Relaxed structures from a DFT study of a regular O atom near the interface of amorphous Al2O3 on amorphous InGaZn4O7

They can include metastable forms and reference structures, such as a clean host or a free molecule. Learned potentials proposed many of the starting structures, and made any amorphous part.

A reaction's end (Al52Ga11HIn11O155Zn44, charge +1), relaxed in r2SCAN:
274
Lattice="11 0 0 0 11 0 0 0 25.5228" pbc="T T T"
Al 3.651 1.355 0.035
Zn 3.62 4.412 0.03
Zn 0.562 1.304 0.096
O 5.613 3.965 0.188
O 8.582 7.727 0.171
Al 10.711 4.577 0.3
Zn 5.08 8.638 0.312
Zn 2.273 6.957 0.35
Zn 10.534 7.915 0.371
Ga 6.661 0.487 0.495
In 7.5 5.777 0.639
O 7.036 9.725 0.55
O 3.222 8.853 0.768
O 5.966 7.222 1.349
Zn 8.666 2.232 1.416
O 3.032 5.599 1.426
O 4.011 1.872 1.695
O 10.48 1.516 1.777
O 6.885 1.311 2.127
O 7.88 3.875 2.111
O 10.944 4.449 2.095
O 0.938 7.598 2.067
In 7.736 8.435 2.076
In 5.799 3.191 2.266
Zn 4.495 6.514 2.361
Zn 1.429 5.705 2.602
O 8.339 6.487 2.595
Zn 2.432 8.891 2.597
Zn 10.735 10.832 2.68
O 9.568 9.305 2.893
Ga 3.081 0.931 3
O 1.69 10.66 3.017
Zn 0.382 2.679 3.134
O 4.947 4.881 3.318
In 9.248 4.787 3.479
Zn 10.654 7.772 3.547
O 3.824 7.894 3.624
O 6.964 9.542 3.65
O 2.193 2.381 3.797
O 4.391 10.97 3.844
Zn 6.291 0.595 3.856
H 7.656 6.1 4.03
O 5.492 2.507 4.367
O 2.115 5.437 4.436
Zn 5.249 8.973 4.469
Ga 8.653 10.04 4.526
In 3.502 3.784 4.593
O 10.254 0.172 4.699
O 10.271 3.301 4.689
O 10.316 6.221 4.735
O 7.652 5.58 4.913
Zn 5.58 5.812 4.909
O 0.998 8.435 4.897
Zn 2.651 7.312 5.093
Zn 1.021 10.379 5.089
O 7.661 0.418 5.362
O 8.954 8.586 5.638
Zn 4.188 0.442 5.739
In 0.505 4.783 5.702
O 6.084 7.443 5.721
Zn 9.421 1.598 5.863
O 4.667 4.59 6.115
Ga 7.852 7.168 6.063
O 2.348 0.183 6.23
In 6.313 3.096 6.236
O 5.073 9.789 6.218
In 10.738 7.877 6.552
O 1.88 3.538 6.671
O 3.19 7.742 6.888
Zn 6.638 10.786 6.924
O 5.318 1.408 7.045
Zn 1.491 1.639 7.054
O 8.171 2.546 7.062
O 0.533 6.111 7.417
Zn 5.17 8.274 7.419
Zn 2.602 9.571 7.505
O 10.653 1.48 7.564
O 0.629 9.406 7.571
O 8.681 6.977 7.716
Zn 4.674 5.133 8.003
O 6.249 4.054 8.204
Zn 2.284 6.758 8.254
Zn 9.713 2.89 8.523
Ga 1.994 3.801 8.536
O 6.762 9.608 8.453
Zn 4.216 1.115 8.616
O 5.568 6.77 8.57
Zn 10.997 10.856 8.651
Zn 7.019 2.402 8.829
O 2.553 2.076 8.891
Zn 7.286 5.649 8.893
O 3.83 10.22 8.899
Zn 10.269 5.706 8.969
O 3.106 5.113 9.129
O 8.791 4.488 9.316
In 8.365 8.534 9.254
O 0.401 3.984 9.412
O 9.5 10.185 9.736
O 5.701 1.392 9.919
O 2.349 7.713 9.868
O 8.573 2.063 10.058
Zn 5.709 10.227 10.112
O 10.4 7.166 10.232
O 1.167 10.967 10.244
O 7.518 7.063 10.449
Zn 5.504 7.264 10.431
In 2.842 9.592 10.709
Ga 8.556 0.414 10.865
In 2.138 1.689 10.993
Ga 8.431 3.694 11.11
Ga 1.044 7.276 11.056
Zn 3.45 5.113 11.245
O 6.601 3.92 11.306
O 4.77 8.845 11.261
Ga 5.405 2.485 11.373
Zn 0.422 4.394 11.38
Zn 10.792 10.022 11.432
O 7.189 10.365 11.364
O 3.699 3.187 11.473
O 3.504 0.312 11.794
O 9.617 4.949 11.826
Zn 8.972 6.946 11.768
O 1.686 5.781 12.034
O 4.927 6.134 11.967
O 1.184 8.821 12.042
O 9.782 0.454 12.215
O 0.732 2.67 12.166
O 9.407 8.66 12.638
Zn 6.47 5.301 12.768
O 8.447 2.654 12.853
Zn 4.747 7.845 13.005
Zn 7.752 9.582 13.036
O 5.646 1.633 13.099
Ga 10.186 2.02 13.16
Al 4.142 0.53 13.399
O 8.007 6.238 13.595
Zn 0.01 8.593 13.7
Zn 9.673 5.288 13.793
O 3.005 7.538 13.859
Al 2.001 6.077 14.015
Ga 7.116 2.424 14.099
Zn 1.596 2.683 14.144
Zn 4.321 3.267 14.062
O 6.358 8.33 14.1
O 2.73 4.432 14.202
O 0.211 6.671 14.205
O 3.215 1.661 14.273
O 6.193 4.076 14.32
O 4.241 9.982 14.319
O 0.227 1.253 14.416
O 10.5 3.715 14.381
O 7.213 10.658 14.59
O 1.248 9.627 14.828
Al 2.867 8.922 14.932
Al 7.587 7.317 14.966
Al 5.8 9.772 15.25
Al 0.381 0.001 15.552
O 7.819 1.903 15.739
O 9.078 7.815 15.822
O 9.723 10.417 15.933
Al 8.146 0.194 15.957
Al 5.903 4.782 16.047
O 4.351 5.703 15.987
O 1.812 6.008 15.957
Al 0.175 6.717 16.038
O 4.596 3.254 16.137
Al 10.756 3.764 16.102
Al 2.96 4.451 16.127
O 1.497 3.257 16.239
O 6.831 6.378 16.222
O 5.335 0.164 16.54
O 10.105 5.41 16.567
O 3.203 8.414 16.576
O 6.413 8.914 16.686
O 7.402 4.155 16.972
Al 9.744 8.967 16.958
O 0.908 0.531 17.064
Al 4.842 1.79 17.087
O 0.345 8.193 17.06
O 9.858 2.852 17.24
Al 3.533 6.503 17.396
Al 1.619 2 17.519
Al 7.966 2.527 17.518
Al 8.552 5.372 17.527
O 7.754 0.052 17.708
Al 6.44 7.47 17.786
Al 1.939 8.656 17.819
O 3.291 1.544 17.922
O 3.073 4.738 17.912
Al 6.102 10.262 17.963
O 6.169 2.339 18.186
O 5.045 6.559 18.419
O 7.802 6.613 18.557
O 2.441 7.202 18.616
O 9.486 9.442 18.654
O 2.242 10.041 18.826
O 1.102 2.948 18.914
O 8.785 1.92 19.108
Al 10.205 3.08 19.101
O 9.19 4.587 19.081
O 5.993 8.832 19.059
Al 8.959 0.157 19.231
Al 3.346 0.354 19.233
O 5.106 0.146 19.306
Al 2.515 4.187 19.464
Al 5.756 3.106 19.701
O 6.471 4.699 20.043
Al 10.018 8.513 20.047
O 3.954 3.115 20.088
O 1.152 5.3 20.066
Al 8.204 5.632 20.14
Al 5.209 5.939 20.066
O 0.745 8.418 20.13
O 10.695 0.264 20.25
Al 2.04 6.968 20.323
Al 1.203 10.152 20.403
O 9.361 7 20.457
O 7.773 10.807 20.545
O 3.589 5.589 20.631
Al 5.051 8.657 20.551
O 2.466 0.437 20.775
Al 6.124 0.355 20.837
O 10.549 3.037 20.945
O 3.323 8.349 20.968
O 5.923 2.077 21.131
O 5.871 7.172 21.17
Al 0.585 4.372 21.422
O 9.548 9.197 21.636
O 5.312 10.001 21.641
Al 10.767 1.434 21.663
Al 4.277 2.636 21.828
O 2.204 3.768 22.045
O 8.391 5.552 22.014
O 1.849 6.651 22.134
Al 9.054 7.299 22.179
Al 8.418 10.485 22.217
O 0.978 10.073 22.344
O 9.261 1.124 22.522
Al 3.306 5.347 22.497
Al 2.378 0.32 22.564
Al 2.989 8.081 22.739
O 3.981 1.158 22.765
O 4.731 4.083 22.81
O 1.094 1.61 22.946
O 6.858 0.329 22.988
O 10.803 4.835 22.963
O 7.657 7.945 22.988
Al 5.993 7.233 23.052
O 4.228 6.841 23.153
Al 8.973 4.592 23.335
O 10.454 7.508 23.281
Al 10.634 9.326 23.347
O 7.579 3.378 23.387
Al 5.096 10.578 23.366
Al 7.924 1.659 23.543
O 3.278 9.855 23.481
Al 0.838 6.366 23.647
Al 1.691 3.269 23.768
O 8.986 9.948 23.89
Al 6.072 4.225 23.966
O 2.307 5.101 24.089
O 5.778 8.882 24.06
O 6.559 5.888 24.163
O 1.953 7.878 24.223
Al 7.729 8.879 24.541
O 3.074 2.757 24.763
Al 2.144 9.581 24.999
O 5.071 0.415 25.072
O 0.421 3.156 25.076
O 9.083 4.741 25.127
O 0.317 9.574 25.074
O 8.032 1.47 25.271
O 0.363 6.154 25.42
O 2.212 0.327 25.517

A reaction's end (Al52Ga11HIn11O155Zn44, charge +1), relaxed in HSE06:
274
Lattice="11 0 0 0 11 0 0 0 25.5228" pbc="T T T"
Zn 0.545 1.359 0.148
O 5.517 3.938 0.121
O 8.512 7.687 0.182
Al 10.673 4.601 0.302
Zn 2.225 6.996 0.363
Zn 10.492 7.899 0.367
Zn 5.103 8.64 0.363
Ga 6.659 0.493 0.479
In 7.447 5.765 0.523
O 6.997 9.716 0.57
O 3.219 8.855 0.745
Zn 8.597 2.38 1.366
O 2.983 5.617 1.412
O 6.033 7.165 1.435
O 3.94 1.849 1.658
O 10.424 1.638 1.789
O 7.75 4.111 1.995
O 6.858 1.419 2.067
O 10.844 4.522 2.1
O 0.902 7.642 2.064
In 7.769 8.438 2.106
In 5.627 3.197 2.178
Zn 4.449 6.512 2.374
Zn 1.35 5.749 2.571
Zn 2.373 8.938 2.562
Zn 10.749 0.004 2.78
O 8.918 6.811 2.809
O 9.507 9.534 2.869
Ga 3.053 0.966 3.036
O 1.682 10.698 3.023
Zn 0.355 2.815 3.139
O 4.839 4.867 3.312
Zn 10.49 7.873 3.476
In 9.079 4.898 3.561
O 3.756 7.9 3.608
O 6.942 9.545 3.629
Zn 6.293 0.67 3.807
O 2.185 2.454 3.773
O 4.4 10.969 3.793
H 6.966 3.702 4.182
O 5.464 2.502 4.312
Zn 5.189 9.034 4.294
O 1.891 5.475 4.463
Ga 8.648 10.105 4.523
O 10.259 3.416 4.664
In 3.39 3.875 4.651
O 10.283 0.245 4.771
O 7.385 4.325 4.8
Zn 5.795 5.616 4.852
O 0.819 8.328 4.899
Zn 2.555 7.324 5.08
O 7.638 0.474 5.306
Zn 0.929 10.309 5.284
O 9.675 6.089 5.354
Zn 4.252 0.36 5.706
O 6.501 7.106 5.713
O 9.034 8.776 5.732
In 0.349 4.83 5.817
Zn 9.43 1.609 5.935
Ga 8.255 7.13 6.05
O 4.652 4.572 6.101
O 5.168 9.644 6.122
O 2.412 0.214 6.18
In 6.324 3.031 6.285
O 1.832 3.603 6.682
In 10.767 7.968 6.742
O 3.246 7.742 6.839
Zn 6.672 10.743 6.878
O 5.32 1.332 7.02
Zn 1.559 1.674 7.014
O 8.161 2.402 7.197
Zn 5.35 8.092 7.231
O 0.618 6.173 7.468
O 0.758 9.576 7.458
Zn 2.768 9.59 7.482
O 10.734 1.537 7.586
O 8.932 7.182 7.832
Zn 4.678 5.093 7.98
O 6.223 3.99 8.228
Zn 2.38 6.787 8.264
O 6.757 9.615 8.435
Ga 1.965 3.845 8.546
Zn 4.234 1.184 8.623
Zn 9.728 2.898 8.569
O 5.597 6.729 8.569
Zn 0.065 10.915 8.671
O 2.567 2.135 8.91
Zn 7.053 2.369 8.885
O 3.848 10.297 8.929
Zn 7.228 5.593 8.99
Zn 10.241 5.785 8.997
O 3.124 5.122 9.137
O 8.78 4.517 9.335
In 8.325 8.61 9.314
O 0.386 4.032 9.431
O 9.561 10.205 9.725
O 2.355 7.777 9.86
O 5.71 1.4 9.955
O 8.616 2.082 10.123
Zn 5.708 10.252 10.084
O 1.194 0 10.28
O 10.466 7.151 10.338
Zn 5.511 7.302 10.424
O 7.526 7.086 10.462
In 2.86 9.637 10.716
Ga 8.61 0.411 10.869
In 2.16 1.719 11.01
Ga 1.114 7.293 11.099
Ga 8.445 3.7 11.151
O 6.617 3.921 11.335
Zn 3.478 5.115 11.261
O 4.774 8.872 11.259
O 7.264 10.297 11.29
Ga 5.418 2.487 11.407
Zn 0.426 4.422 11.403
Zn 10.822 10.022 11.45
O 3.722 3.196 11.509
O 3.512 0.341 11.817
Zn 8.995 6.964 11.779
O 9.618 4.946 11.862
O 4.948 6.159 11.962
O 1.726 5.788 12.062
O 1.229 8.846 12.07
O 9.8 0.452 12.239
O 0.74 2.681 12.176
O 9.428 8.675 12.665
Zn 6.474 5.315 12.79
O 8.456 2.652 12.897
Zn 4.739 7.866 13.002
Zn 7.763 9.594 13.037
O 5.659 1.628 13.122
Ga 10.198 2.022 13.174
Al 4.142 0.544 13.421
O 8.008 6.25 13.619
Zn 0.033 8.594 13.718
Zn 9.677 5.301 13.824
O 3.014 7.549 13.892
Ga 7.117 2.429 14.128
Zn 4.315 3.276 14.089
Al 2.019 6.086 14.052
O 6.356 8.342 14.101
Zn 1.591 2.689 14.17
O 2.723 4.438 14.239
O 0.231 6.676 14.241
O 3.218 1.674 14.287
O 6.182 4.074 14.336
O 4.237 9.994 14.334
O 0.222 1.262 14.442
O 10.513 3.726 14.403
O 7.215 10.657 14.602
O 1.248 9.645 14.86
Al 7.57 7.327 14.981
Al 2.863 8.937 14.954
Al 5.799 9.774 15.252
Al 0.369 0.012 15.579
O 7.8 1.894 15.771
O 9.045 7.828 15.848
Al 8.127 0.187 15.983
O 4.341 5.695 16.003
O 1.828 6.022 15.997
O 9.713 10.426 15.957
Al 10.757 3.774 16.119
Al 5.89 4.783 16.061
Al 0.191 6.716 16.067
O 4.592 3.253 16.165
Al 2.963 4.442 16.153
O 6.806 6.38 16.225
O 1.491 3.265 16.265
O 5.332 0.168 16.549
O 10.103 5.421 16.582
O 3.187 8.424 16.595
O 6.378 8.908 16.689
O 7.391 4.16 16.974
Al 9.728 8.971 16.97
O 0.889 0.551 17.087
Al 4.836 1.786 17.11
O 0.328 8.199 17.07
O 9.842 2.877 17.251
Al 3.498 6.503 17.393
Al 1.61 2.01 17.541
Al 7.953 2.54 17.529
Al 8.544 5.369 17.535
O 7.734 0.02 17.725
Al 6.414 7.463 17.784
Al 1.919 8.659 17.826
O 3.279 1.534 17.932
O 3.065 4.737 17.929
Al 6.081 10.25 17.966
O 6.162 2.339 18.205
O 5.011 6.571 18.421
O 7.771 6.599 18.557
O 2.407 7.2 18.616
O 9.474 9.438 18.666
O 2.211 10.039 18.837
O 1.084 2.952 18.931
O 8.777 1.904 19.093
Al 10.184 3.077 19.1
O 9.162 4.582 19.09
O 5.979 8.826 19.062
Al 8.933 0.144 19.235
Al 3.32 0.344 19.241
O 5.079 0.128 19.312
Al 2.501 4.195 19.477
Al 5.728 3.1 19.715
O 6.437 4.695 20.046
O 3.929 3.107 20.085
O 1.125 5.301 20.061
Al 8.17 5.632 20.135
Al 5.178 5.936 20.056
O 0.72 8.416 20.143
Al 9.995 8.515 20.061
O 10.668 0.251 20.258
Al 2.011 6.966 20.318
Al 1.176 10.149 20.412
O 9.315 7.01 20.455
Al 5.029 8.651 20.544
O 3.559 5.58 20.617
O 7.751 10.806 20.555
Al 6.097 0.341 20.838
O 2.442 0.428 20.783
O 10.511 3.026 20.942
O 3.305 8.34 20.959
O 5.88 2.059 21.137
O 5.844 7.165 21.162
Al 0.561 4.355 21.401
O 9.518 9.19 21.65
O 5.296 9.985 21.648
Al 10.736 1.423 21.659
Al 4.222 2.618 21.818
O 2.178 3.756 22.018
O 8.372 5.541 22.002
O 1.826 6.647 22.12
Al 9.022 7.288 22.178
Al 8.393 10.478 22.226
O 0.945 10.075 22.353
O 9.235 1.111 22.526
Al 3.27 5.339 22.472
Al 2.338 0.319 22.572
Al 2.97 8.069 22.724
O 3.943 1.149 22.776
O 4.684 4.069 22.779
O 1.057 1.62 22.925
O 10.788 4.813 22.942
O 6.833 0.316 22.993
Al 5.956 7.226 23.034
O 7.626 7.918 22.997
O 4.201 6.825 23.132
Al 8.965 4.566 23.298
O 10.426 7.488 23.268
Al 10.604 9.307 23.347
O 7.548 3.371 23.366
Al 5.064 10.565 23.367
Al 7.893 1.653 23.528
O 3.257 9.842 23.466
Al 0.82 6.359 23.632
Al 1.637 3.272 23.744
Al 6.02 4.197 23.922
O 8.947 9.923 23.899
O 2.269 5.095 24.055
O 6.497 5.862 24.131
O 5.755 8.856 24.077
O 1.939 7.865 24.202
Al 7.682 8.863 24.542
O 3.006 2.747 24.75
Al 2.112 9.569 24.971
O 5.051 0.409 25.07
O 0.389 3.187 25.075
O 9.063 4.742 25.081
O 0.288 9.525 25.059
O 8.014 1.486 25.253
O 0.34 6.161 25.404
O 2.156 0.321 25.461
Al 3.605 1.337 25.514
Zn 3.539 4.424 25.512
